Relaxed structures from a DFT study of Te on C's site at the coherent twin boundary on (111) in C (Fd-3m)

They can include metastable forms and reference structures, such as a clean host or a free molecule. Learned potentials proposed many of the starting structures, and made any amorphous part.

A guest at one site (C431Te), relaxed in r2SCAN:
432
Lattice="7.5515 -4.3599 0 0 8.7197 0 0 0 37.0507" pbc="T T T"
C 6.278 -2.218 1.444
C 2.526 -0.063 1.429
C 1.259 2.139 1.443
C 3.791 2.142 1.444
C 7.543 4.297 1.429
C 1.259 6.461 1.426
C 5.039 -0.044 1.477
C 6.294 2.133 1.473
C 0 4.311 1.479
C 2.518 4.311 1.479
C 5.03 4.316 1.477
C 3.775 6.493 1.473
C 7.525 -2.946 1.913
C 2.544 1.413 1.913
C 1.259 7.883 1.902
C 3.78 -0.773 1.981
C 6.296 -0.772 1.996
C 5.038 1.413 1.988
C 1.259 3.588 1.997
C 3.773 3.588 1.996
C 6.289 3.587 1.981
C 0 5.763 1.985
C 2.518 5.763 1.985
C 5.032 5.773 1.988
C 7.538 -2.958 3.41
C 2.531 1.401 3.41
C 1.259 7.888 3.411
C 3.785 -0.763 3.538
C 5.034 1.422 3.544
C 7.549 1.417 3.545
C 6.285 3.597 3.538
C 2.52 5.777 3.545
C 5.035 5.782 3.544
C 6.303 -0.767 3.559
C 1.259 0.599 3.571
C 1.259 3.598 3.561
C 3.766 3.593 3.559
C 3.777 0.691 4.042
C 7.541 2.871 4.041
C 6.292 5.051 4.042
C 2.528 7.231 4.041
C 5.046 -1.48 4.069
C 6.296 0.7 4.071
C 0.033 2.863 4.087
C 2.485 2.863 4.087
C 5.023 2.88 4.069
C 1.259 5.066 4.077
C 3.773 5.06 4.071
Te 1.259 0.916 5.486
C 5.049 -1.439 5.631
C 3.828 0.731 5.633
C 6.29 0.755 5.637
C 5.02 2.921 5.631
C 7.517 2.882 5.631
C 1.259 5.127 5.643
C 3.779 5.115 5.637
C 6.241 5.091 5.633
C 2.553 7.242 5.631
C 7.542 -1.325 5.704
C 2.527 3.035 5.704
C 3.803 -2.178 6.147
C 5.072 0.022 6.148
C 6.266 2.182 6.147
C 4.997 4.381 6.148
C 6.298 -2.144 6.173
C 2.71 -0.096 6.235
C 7.534 0.09 6.18
C 3.771 2.215 6.173
C 7.359 4.264 6.234
C 2.535 4.45 6.18
C 1.259 6.566 6.157
C 1.259 2.615 6.412
C 7.519 -4.341 7.743
C 3.785 -2.144 7.714
C 6.291 -2.137 7.719
C 2.551 0.019 7.743
C 5.044 0.038 7.713
C 7.547 0.073 7.742
C 3.779 2.222 7.719
C 6.284 2.216 7.714
C 2.522 4.433 7.742
C 5.025 4.398 7.713
C 1.259 6.579 7.714
C 1.259 2.313 7.819
C 5.035 -2.869 8.234
C 1.259 -0.693 8.23
C 6.296 -0.676 8.241
C 5.035 1.491 8.234
C 7.544 1.508 8.245
C 3.773 3.684 8.241
C 2.526 5.867 8.245
C 7.543 -2.851 8.251
C 3.797 -0.695 8.258
C 2.526 1.509 8.251
C 1.259 3.734 8.327
C 6.272 3.665 8.258
C 5.034 -2.867 9.804
C 7.547 -2.862 9.811
C 1.259 -0.684 9.801
C 3.788 -0.69 9.812
C 6.296 -0.682 9.808
C 2.523 1.498 9.811
C 5.035 1.493 9.803
C 7.548 1.506 9.811
C 1.259 3.71 9.848
C 3.774 3.677 9.808
C 6.281 3.67 9.812
C 2.521 5.866 9.811
C 7.549 -4.319 10.32
C 3.78 -2.138 10.327
C 6.291 -2.138 10.323
C 2.52 0.041 10.32
C 5.038 0.041 10.325
C 7.547 0.054 10.34
C 1.259 2.229 10.33
C 3.778 2.222 10.323
C 6.289 2.222 10.327
C 2.522 4.414 10.34
C 5.031 4.401 10.325
C 1.259 6.586 10.323
C 3.778 -2.142 11.862
C 6.292 -2.142 11.86
C 0 0.037 11.857
C 2.518 0.037 11.857
C 5.036 0.038 11.861
C 7.547 0.043 11.869
C 1.259 2.218 11.862
C 3.777 2.218 11.86
C 6.291 2.217 11.862
C 2.522 4.403 11.869
C 5.033 4.398 11.861
C 1.259 6.58 11.86
C 6.293 -3.597 12.371
C 2.518 -1.416 12.372
C 5.035 -1.417 12.373
C 7.55 -1.416 12.373
C 1.259 0.763 12.371
C 3.776 0.763 12.371
C 6.291 0.765 12.378
C 2.519 2.944 12.373
C 5.034 2.943 12.373
C 1.259 5.126 12.376
C 3.778 5.125 12.378
C 0 7.303 12.372
C 6.294 -3.602 13.908
C 2.518 -1.421 13.908
C 5.035 -1.422 13.909
C 1.259 0.758 13.907
C 3.776 0.758 13.908
C 6.292 0.759 13.912
C 0 2.938 13.909
C 2.518 2.938 13.909
C 5.034 2.938 13.909
C 1.259 5.119 13.91
C 3.777 5.119 13.912
C 0 7.298 13.908
C 5.035 -2.876 14.421
C 1.259 -0.697 14.42
C 3.776 -0.697 14.42
C 6.293 -0.696 14.421
C 0 1.483 14.42
C 2.517 1.483 14.42
C 5.034 1.484 14.421
C 1.259 3.663 14.42
C 3.776 3.663 14.421
C 6.293 3.663 14.42
C 0 5.844 14.421
C 2.518 5.844 14.421
C 5.035 -2.882 15.957
C 1.259 -0.702 15.956
C 3.776 -0.702 15.956
C 6.293 -0.702 15.957
C 0 1.478 15.956
C 2.517 1.478 15.956
C 5.034 1.478 15.957
C 1.259 3.658 15.956
C 3.776 3.658 15.957
C 6.293 3.658 15.956
C 0 5.838 15.957
C 2.518 5.838 15.957
C 3.776 -2.157 16.468
C 6.293 -2.157 16.468
C 0 0.023 16.468
C 2.517 0.023 16.468
C 5.034 0.023 16.468
C 1.259 2.203 16.467
C 3.776 2.203 16.468
C 6.293 2.203 16.468
C 0 4.383 16.468
C 2.517 4.383 16.468
C 5.035 4.383 16.468
C 1.259 6.563 16.468
C 3.776 -2.162 18.004
C 6.293 -2.162 18.004
C 0 0.018 18.003
C 2.517 0.018 18.003
C 5.035 0.018 18.004
C 1.259 2.198 18.003
C 3.776 2.198 18.004
C 6.293 2.198 18.004
C 0 4.378 18.004
C 2.517 4.378 18.004
C 5.035 4.378 18.004
C 1.259 6.558 18.004
C 6.293 -3.617 18.515
C 2.517 -1.437 18.515
C 5.035 -1.437 18.515
C 1.259 0.743 18.515
C 3.776 0.743 18.515
C 6.293 0.743 18.515
C 0 2.923 18.515
C 2.517 2.923 18.515
C 5.034 2.923 18.515
C 1.259 5.103 18.515
C 3.776 5.103 18.515
C 0 7.283 18.515
C 6.293 -3.623 20.051
C 2.517 -1.443 20.051
C 5.035 -1.443 20.051
C 1.259 0.737 20.051
C 3.776 0.737 20.051
C 6.293 0.737 20.051
C 0 2.917 20.051
C 2.517 2.917 20.051
C 5.035 2.917 20.051
C 1.259 5.097 20.051
C 3.776 5.097 20.051
C 0 7.277 20.051
C 5.035 -2.898 20.562
C 1.259 -0.718 20.562
C 3.776 -0.718 20.562
C 6.293 -0.718 20.562
C 0 1.462 20.562
C 2.517 1.462 20.562
C 5.035 1.462 20.562
C 1.259 3.642 20.562
C 3.776 3.642 20.562
C 6.293 3.642 20.562
C 0 5.822 20.562
C 2.517 5.822 20.562
C 5.035 -2.903 22.098
C 1.259 -0.723 22.098
C 3.776 -0.723 22.098
C 6.293 -0.723 22.098
C 0 1.457 22.098
C 2.517 1.457 22.098
C 5.035 1.457 22.098
C 1.259 3.637 22.098
C 3.776 3.637 22.098
C 6.293 3.637 22.098
C 0 5.817 22.098
C 2.517 5.817 22.098
C 3.776 -2.178 22.61
C 6.293 -2.178 22.61
C 0 0.002 22.61
C 2.517 0.002 22.61
C 5.035 0.002 22.61
C 1.259 2.182 22.61
C 3.776 2.182 22.61
C 6.293 2.182 22.61
C 0 4.362 22.61
C 2.517 4.362 22.61
C 5.035 4.362 22.61
C 1.259 6.542 22.61
C 6.293 -2.183 24.145
C 2.517 -0.003 24.145
C 5.035 -0.003 24.145
C 1.259 2.177 24.145
C 3.776 2.177 24.145
C 6.293 2.177 24.145
C 0 4.356 24.145
C 2.517 4.356 24.145
C 5.035 4.356 24.145
C 1.259 6.536 24.145
C 3.776 6.536 24.145
C 0 8.716 24.145
C 5.035 -1.458 24.657
C 1.259 0.722 24.657
C 3.776 0.722 24.657
C 6.293 0.722 24.657
C 0 2.901 24.657
C 2.517 2.901 24.657
C 5.035 2.901 24.657
C 1.259 5.081 24.657
C 3.776 5.081 24.657
C 6.293 5.081 24.657
C 0 7.261 24.657
C 2.517 7.261 24.657
C 5.035 -1.464 26.191
C 1.259 0.716 26.191
C 3.776 0.716 26.191
C 6.293 0.716 26.191
C 0 2.896 26.191
C 2.517 2.896 26.191
C 5.035 2.896 26.191
C 1.259 5.076 26.191
C 3.776 5.076 26.191
C 6.293 5.076 26.191
C 0 7.256 26.191
C 2.517 7.256 26.191
C 3.776 -0.739 26.707
C 6.293 -0.739 26.707
C 0 1.441 26.707
C 2.517 1.441 26.707
C 5.035 1.441 26.707
C 1.259 3.621 26.707
C 3.776 3.621 26.707
C 6.293 3.621 26.707
C 0 5.801 26.707
C 2.517 5.801 26.707
C 5.035 5.801 26.707
C 1.259 7.981 26.707
C 3.776 -0.745 28.267
C 6.293 -0.745 28.267
C 0 1.435 28.266
C 2.517 1.435 28.266
C 5.035 1.435 28.267
C 1.259 3.615 28.267
C 3.776 3.615 28.267
C 6.293 3.615 28.267
C 0 5.795 28.267
C 2.517 5.795 28.267
C 5.035 5.795 28.267
C 1.259 7.975 28.266
C 5.035 -1.473 28.782
C 1.259 0.707 28.782
C 3.776 0.707 28.782
C 6.293 0.707 28.782
C 0 2.886 28.782
C 2.517 2.886 28.782
C 5.035 2.887 28.782
C 1.259 5.066 28.782
C 3.776 5.067 28.782
C 6.293 5.067 28.782
C 0 7.246 28.782
C 2.517 7.246 28.782
C 5.035 -1.479 30.316
C 1.259 0.701 30.316
C 3.776 0.701 30.316
C 6.293 0.701 30.316
C 0 2.881 30.316
C 2.517 2.881 30.316
C 5.035 2.881 30.316
C 1.259 5.061 30.316
C 3.776 5.061 30.316
C 6.293 5.061 30.316
C 0 7.241 30.316
C 2.517 7.241 30.316
C 6.293 -2.207 30.828
C 2.517 -0.027 30.828
C 5.035 -0.027 30.828
C 1.259 2.152 30.828
C 3.776 2.153 30.828
C 6.293 2.153 30.828
C 0 4.332 30.828
C 2.518 4.332 30.828
C 5.035 4.333 30.828
C 1.259 6.513 30.828
C 3.776 6.513 30.828
C 0 8.693 30.828
C 6.293 -2.212 32.364
C 2.517 -0.032 32.364
C 5.035 -0.032 32.364
C 1.259 2.147 32.363
C 3.776 2.148 32.364
C 6.293 2.148 32.363
C 0 4.327 32.363
C 2.518 4.327 32.363
C 5.035 4.328 32.364
C 1.259 6.507 32.364
C 3.776 6.507 32.363
C 0 8.688 32.364
C 3.776 -0.76 32.874
C 6.293 -0.76 32.876
C 0 1.42 32.876
C 2.518 1.42 32.876
C 5.035 1.42 32.876
C 1.259 3.598 32.874
C 3.777 3.6 32.876
C 6.293 3.6 32.874
C 0 5.778 32.874
C 2.518 5.778 32.874
C 5.034 5.78 32.876
C 1.259 7.959 32.875
C 7.551 -2.945 34.412
C 3.776 -0.765 34.409
C 6.292 -0.765 34.412
C 2.519 1.415 34.412
C 5.036 1.415 34.412
C 1.259 3.592 34.409
C 3.777 3.595 34.412
C 6.293 3.595 34.409
C 0 5.771 34.41
C 2.517 5.771 34.41
C 5.033 5.775 34.412
C 1.259 7.952 34.41
C 5.031 -1.491 34.923
C 7.55 -1.492 34.923
C 1.259 0.686 34.922
C 3.779 0.687 34.923
C 6.294 0.686 34.926
C 2.519 2.868 34.923
C 5.038 2.869 34.923
C 1.259 5.039 34.919
C 3.776 5.046 34.926
C 6.29 5.047 34.923
C -0.001 7.222 34.919
C 2.518 7.222 34.919
C 5.03 -1.494 36.459
C 7.548 -1.495 36.459
C 1.259 0.68 36.457
C 3.781 0.683 36.458
C 6.294 0.682 36.467
C 2.521 2.865 36.459
C 5.039 2.866 36.459
C 1.259 5.033 36.454
C 3.775 5.042 36.467
C 6.288 5.043 36.458
C -0.001 7.214 36.451
C 2.518 7.214 36.451
C 6.282 -2.218 36.965
C 2.523 -0.054 36.958
C 5.037 -0.043 36.98
C 1.259 2.14 36.966
C 3.787 2.142 36.965
C 6.294 2.134 36.977
C 0 4.313 36.98
C 2.518 4.313 36.98
C 5.032 4.317 36.98
C 7.546 4.306 36.958
C 1.259 6.474 36.953
C 3.775 6.494 36.977

A guest at one site (C431Te), relaxed in r2SCAN:
432
Lattice="7.5515 -4.3599 0 0 8.7197 0 0 0 37.0507" pbc="T T T"
C 6.317 -2.149 1.446
C 0.034 0.019 1.445
C 2.575 0.022 1.43
C 1.307 2.218 1.43
C 3.843 2.218 1.428
C 1.298 6.544 1.446
C 3.814 -2.163 1.479
C 5.073 0.022 1.474
C 6.334 2.202 1.481
C 0.034 4.384 1.479
C 2.557 4.381 1.474
C 5.075 4.383 1.481
C 1.305 -0.732 1.915
C 0.02 1.495 1.915
C 2.612 1.507 1.904
C 5.074 -2.888 1.997
C 3.817 -0.709 1.982
C 6.325 -0.705 1.99
C 5.077 1.477 1.986
C 1.295 3.659 1.982
C 3.818 3.657 1.986
C 6.331 3.655 1.998
C 0.036 5.837 1.997
C 2.552 5.829 1.99
C 1.309 -0.714 3.412
C 0.037 1.49 3.412
C 2.607 1.504 3.413
C 3.81 -0.717 3.539
C 6.319 -0.713 3.545
C 5.066 1.467 3.546
C 1.285 3.657 3.539
C 3.805 3.653 3.546
C 2.543 5.828 3.545
C 5.073 -2.897 3.561
C 1.368 0.789 3.573
C 6.322 3.649 3.562
C 0.029 5.841 3.561
C 2.547 -1.438 4.043
C 3.81 0.734 4.043
C 0.029 2.924 4.043
C 2.541 2.932 4.043
C 6.345 -3.641 4.089
C 5.062 -1.452 4.071
C 6.313 0.741 4.073
C 5.05 2.915 4.079
C 1.274 5.109 4.071
C 3.799 5.096 4.073
C 0.02 7.315 4.089
Te 1.093 0.631 5.488
C 5.028 -1.474 5.632
C 7.52 -1.412 5.635
C 3.813 0.707 5.633
C 6.269 0.708 5.639
C 2.519 2.948 5.633
C 4.998 2.885 5.645
C 1.238 5.09 5.632
C 3.748 5.074 5.639
C 2.538 7.217 5.635
C 7.444 2.833 5.705
C 6.176 5.029 5.705
C 5.044 -0.026 6.149
C 7.513 0.021 6.15
C 2.5 4.38 6.149
C 3.775 6.495 6.15
C 6.264 -2.203 6.175
C 2.695 -0.12 6.236
C 6.222 2.118 6.182
C 3.752 2.165 6.158
C 1.244 2.394 6.236
C 4.946 4.329 6.182
C 1.224 6.525 6.175
C 7.173 4.141 6.413
C 6.254 -2.2 7.721
C 2.516 -0.04 7.745
C 5.007 -0.027 7.715
C 7.513 -0.012 7.715
C 6.231 2.138 7.744
C 1.224 2.198 7.745
C 3.74 2.159 7.715
C 2.481 4.349 7.715
C 4.968 4.326 7.744
C 1.222 6.515 7.721
C 3.746 6.512 7.715
C 7.435 4.292 7.821
C 6.259 -0.747 8.235
C 2.487 1.435 8.232
C 4.99 1.418 8.247
C 7.505 1.429 8.243
C 3.723 3.612 8.247
C 2.483 5.793 8.235
C 4.991 5.784 8.243
C 7.498 -2.928 8.253
C 3.758 -0.762 8.259
C 1.219 3.635 8.26
C 6.204 3.582 8.328
C 1.214 7.957 8.253
C 7.509 -2.926 9.812
C 3.748 -0.757 9.814
C 6.257 -0.747 9.805
C 2.479 1.431 9.803
C 4.989 1.423 9.813
C 7.511 1.432 9.81
C 1.219 3.624 9.814
C 3.727 3.609 9.813
C 6.225 3.593 9.85
C 2.482 5.792 9.805
C 4.996 5.788 9.81
C 1.221 7.965 9.812
C 6.254 -2.201 10.325
C 2.482 -0.024 10.321
C 4.999 -0.025 10.328
C 7.513 -0.018 10.327
C 6.247 2.148 10.342
C 1.22 2.161 10.321
C 3.734 2.155 10.325
C 2.478 4.341 10.328
C 4.984 4.335 10.342
C 7.507 4.334 10.331
C 1.222 6.516 10.325
C 3.741 6.515 10.327
C 6.258 -2.199 11.861
C 2.484 -0.02 11.859
C 5.002 -0.022 11.864
C 7.516 -0.019 11.863
C 1.225 2.16 11.859
C 3.74 2.159 11.862
C 6.257 2.153 11.87
C 2.482 4.342 11.864
C 4.993 4.341 11.87
C 7.517 4.339 11.863
C 1.225 6.519 11.861
C 3.742 6.518 11.863
C 5.002 -1.473 12.375
C 7.519 -1.473 12.372
C 1.226 0.707 12.372
C 3.743 0.706 12.373
C 6.26 0.704 12.38
C 2.484 2.887 12.373
C 4.999 2.886 12.377
C 7.518 2.885 12.375
C 1.225 5.067 12.375
C 3.74 5.068 12.38
C 6.259 5.068 12.375
C 2.485 7.247 12.372
C 5.006 -1.471 13.911
C 7.523 -1.471 13.91
C 1.231 0.71 13.909
C 3.747 0.709 13.91
C 6.264 0.708 13.913
C 2.488 2.89 13.91
C 5.005 2.889 13.912
C 7.523 2.889 13.91
C 1.23 5.07 13.911
C 3.746 5.07 13.913
C 6.264 5.07 13.91
C 2.489 7.25 13.91
C 7.525 -2.923 14.421
C 3.748 -0.743 14.422
C 6.266 -0.744 14.423
C 2.49 1.437 14.421
C 5.007 1.436 14.423
C 7.524 1.437 14.423
C 1.231 3.617 14.422
C 3.748 3.617 14.423
C 6.266 3.617 14.422
C 2.489 5.797 14.423
C 5.007 5.797 14.423
C 1.232 7.977 14.421
C 7.529 -2.92 15.957
C 3.753 -0.74 15.958
C 6.27 -0.741 15.958
C 2.495 1.44 15.958
C 5.011 1.439 15.958
C 7.529 1.44 15.958
C 1.236 3.619 15.958
C 3.753 3.619 15.958
C 6.27 3.62 15.958
C 2.494 5.8 15.958
C 5.012 5.8 15.958
C 1.236 7.98 15.957
C 6.272 -2.193 16.47
C 2.496 -0.013 16.469
C 5.013 -0.013 16.47
C 7.53 -0.013 16.47
C 1.237 2.167 16.469
C 3.754 2.167 16.47
C 6.272 2.167 16.469
C 2.496 4.347 16.47
C 5.013 4.347 16.469
C 7.53 4.347 16.469
C 1.237 6.527 16.47
C 3.754 6.527 16.47
C 6.276 -2.19 18.005
C 2.501 -0.01 18.005
C 5.018 -0.01 18.005
C 7.535 -0.01 18.005
C 1.242 2.17 18.005
C 3.759 2.17 18.005
C 6.276 2.17 18.005
C 2.5 4.35 18.005
C 5.018 4.35 18.005
C 7.535 4.35 18.005
C 1.242 6.53 18.005
C 3.759 6.53 18.005
C 5.019 -1.463 18.517
C 7.536 -1.463 18.517
C 1.243 0.717 18.517
C 3.761 0.717 18.517
C 6.278 0.717 18.517
C 2.502 2.897 18.517
C 5.019 2.897 18.517
C 7.536 2.897 18.517
C 1.243 5.077 18.517
C 3.761 5.077 18.517
C 6.278 5.077 18.517
C 2.502 7.257 18.517
C 5.024 -1.46 20.053
C 7.541 -1.46 20.053
C 1.248 0.72 20.053
C 3.765 0.72 20.053
C 6.282 0.72 20.053
C 2.507 2.9 20.053
C 5.024 2.9 20.053
C 7.541 2.9 20.053
C 1.248 5.08 20.053
C 3.765 5.08 20.053
C 6.282 5.08 20.053
C 2.507 7.26 20.053
C 7.542 -2.912 20.564
C 3.767 -0.733 20.564
C 6.284 -0.733 20.564
C 2.508 1.447 20.564
C 5.025 1.447 20.564
C 7.542 1.447 20.564
C 1.25 3.627 20.564
C 3.767 3.627 20.564
C 6.284 3.627 20.564
C 2.508 5.807 20.564
C 5.025 5.807 20.564
C 1.25 7.987 20.564
C 7.547 -2.91 22.1
C 3.771 -0.73 22.1
C 6.289 -0.73 22.1
C 2.513 1.45 22.1
C 5.03 1.45 22.1
C 7.547 1.45 22.1
C 1.254 3.63 22.1
C 3.771 3.63 22.1
C 6.289 3.63 22.1
C 2.513 5.81 22.1
C 5.03 5.81 22.1
C 1.254 7.99 22.1
C 6.29 -2.182 22.611
C 2.514 -0.002 22.611
C 5.031 -0.002 22.611
C 7.549 -0.002 22.611
C 1.256 2.178 22.611
C 3.773 2.178 22.611
C 6.29 2.178 22.611
C 2.514 4.358 22.611
C 5.031 4.357 22.611
C 7.549 4.358 22.611
C 1.256 6.537 22.611
C 3.773 6.537 22.611
C 3.777 -2.18 24.147
C 6.295 -2.18 24.147
C 0.002 0 24.147
C 2.519 0 24.147
C 5.036 0 24.147
C 1.26 2.18 24.147
C 3.777 2.18 24.147
C 6.295 2.18 24.147
C 0.002 4.36 24.147
C 2.519 4.36 24.147
C 5.036 4.36 24.147
C 1.26 6.54 24.147
C 6.296 -3.632 24.659
C 2.52 -1.452 24.659
C 5.037 -1.452 24.659
C 1.262 0.728 24.659
C 3.779 0.728 24.659
C 6.296 0.728 24.659
C 0.003 2.908 24.659
C 2.52 2.908 24.659
C 5.037 2.908 24.659
C 1.262 5.088 24.659
C 3.779 5.088 24.659
C 0.003 7.268 24.659
C 6.301 -3.629 26.193
C 2.525 -1.449 26.193
C 5.042 -1.449 26.193
C 1.266 0.73 26.193
C 3.784 0.73 26.193
C 6.301 0.73 26.193
C 0.008 2.91 26.193
C 2.525 2.91 26.193
C 5.042 2.91 26.193
C 1.266 5.09 26.193
C 3.784 5.09 26.193
C 0.008 7.27 26.193
C 5.044 -2.902 26.708
C 1.268 -0.722 26.708
C 3.785 -0.722 26.708
C 6.302 -0.722 26.708
C 0.009 1.458 26.708
C 2.526 1.458 26.708
C 5.044 1.458 26.708
C 1.268 3.638 26.708
C 3.785 3.638 26.708
C 6.302 3.638 26.708
C 0.009 5.818 26.708
C 2.526 5.818 26.708
C 5.049 -2.899 28.268
C 1.273 -0.719 28.268
C 3.79 -0.719 28.268
C 6.308 -0.719 28.268
C 0.015 1.461 28.268
C 2.532 1.461 28.268
C 5.049 1.461 28.268
C 1.273 3.641 28.268
C 3.79 3.641 28.268
C 6.308 3.641 28.268
C 0.015 5.821 28.268
C 2.532 5.821 28.268
C 6.309 -3.625 28.783
C 2.533 -1.445 28.784
C 5.05 -1.445 28.784
C 1.275 0.735 28.783
C 3.792 0.735 28.784
C 6.309 0.735 28.783
C 0.016 2.915 28.784
C 2.533 2.915 28.784
C 5.05 2.915 28.783
C 1.275 5.095 28.784
C 3.792 5.095 28.783
C 0.016 7.275 28.783
C 6.314 -3.622 30.318
C 2.538 -1.442 30.318
C 5.055 -1.442 30.318
C 1.279 0.738 30.318
C 3.796 0.738 30.318
C 6.314 0.738 30.318
C 0.021 2.918 30.318
C 2.538 2.918 30.318
C 5.055 2.918 30.318
C 1.279 5.098 30.318
C 3.796 5.098 30.318
C 0.021 7.278 30.318
C 3.798 -2.168 30.83
C 6.315 -2.168 30.83
C 0.023 0.012 30.83
C 2.539 0.012 30.83
C 5.056 0.012 30.83
C 1.281 2.192 30.83
C 3.798 2.192 30.83
C 6.315 2.192 30.829
C 0.022 4.372 30.83
C 2.539 4.372 30.83
C 5.057 4.372 30.829
C 1.281 6.552 30.83
C 3.802 -2.165 32.365
C 6.319 -2.165 32.366
C 0.027 0.015 32.365
C 2.544 0.015 32.365
C 5.061 0.015 32.365
C 1.285 2.195 32.365
C 3.803 2.195 32.365
C 6.32 2.195 32.365
C 0.026 4.374 32.365
C 2.544 4.374 32.365
C 5.062 4.375 32.365
C 1.285 6.554 32.366
C 5.062 -2.891 32.877
C 1.287 -0.712 32.878
C 3.803 -0.711 32.876
C 6.32 -0.711 32.877
C 0.028 1.469 32.878
C 2.546 1.469 32.877
C 5.064 1.469 32.876
C 1.286 3.648 32.876
C 3.805 3.65 32.876
C 6.322 3.649 32.876
C 0.028 5.828 32.877
C 2.545 5.828 32.877
C 5.065 -2.888 34.414
C 1.291 -0.71 34.414
C 3.808 -0.709 34.411
C 6.324 -0.708 34.414
C 0.031 1.472 34.414
C 2.551 1.472 34.412
C 5.069 1.473 34.411
C 1.291 3.651 34.411
C 3.811 3.653 34.411
C 6.327 3.652 34.41
C 0.032 5.83 34.414
C 2.55 5.829 34.414
C 6.324 -3.614 34.925
C 2.552 -1.438 34.924
C 5.064 -1.433 34.924
C 1.292 0.745 34.924
C 3.813 0.747 34.921
C 6.326 0.746 34.928
C 0.031 2.927 34.924
C 2.554 2.928 34.921
C 5.074 2.929 34.921
C 1.292 5.101 34.924
C 3.81 5.105 34.928
C 0.033 7.283 34.925
C 6.326 -3.611 36.461
C 2.556 -1.438 36.46
C 5.066 -1.431 36.461
C 1.298 0.749 36.458
C 6.33 0.748 36.469
C 3.82 0.751 36.453
C 0.034 2.931 36.46
C 2.561 2.932 36.453
C 5.08 2.932 36.456
C 1.295 5.102 36.461
C 3.813 5.107 36.469
C 0.037 7.283 36.461
C 3.813 -2.162 36.982
C 6.319 -2.153 36.967
C 0.033 0.018 36.968
C 2.566 0.02 36.96
C 5.072 0.022 36.978
C 1.301 2.211 36.96
C 3.832 2.212 36.955
C 6.332 2.202 36.982
C 0.035 4.382 36.982
C 2.556 4.381 36.978
C 5.074 4.382 36.982
C 1.296 6.548 36.967
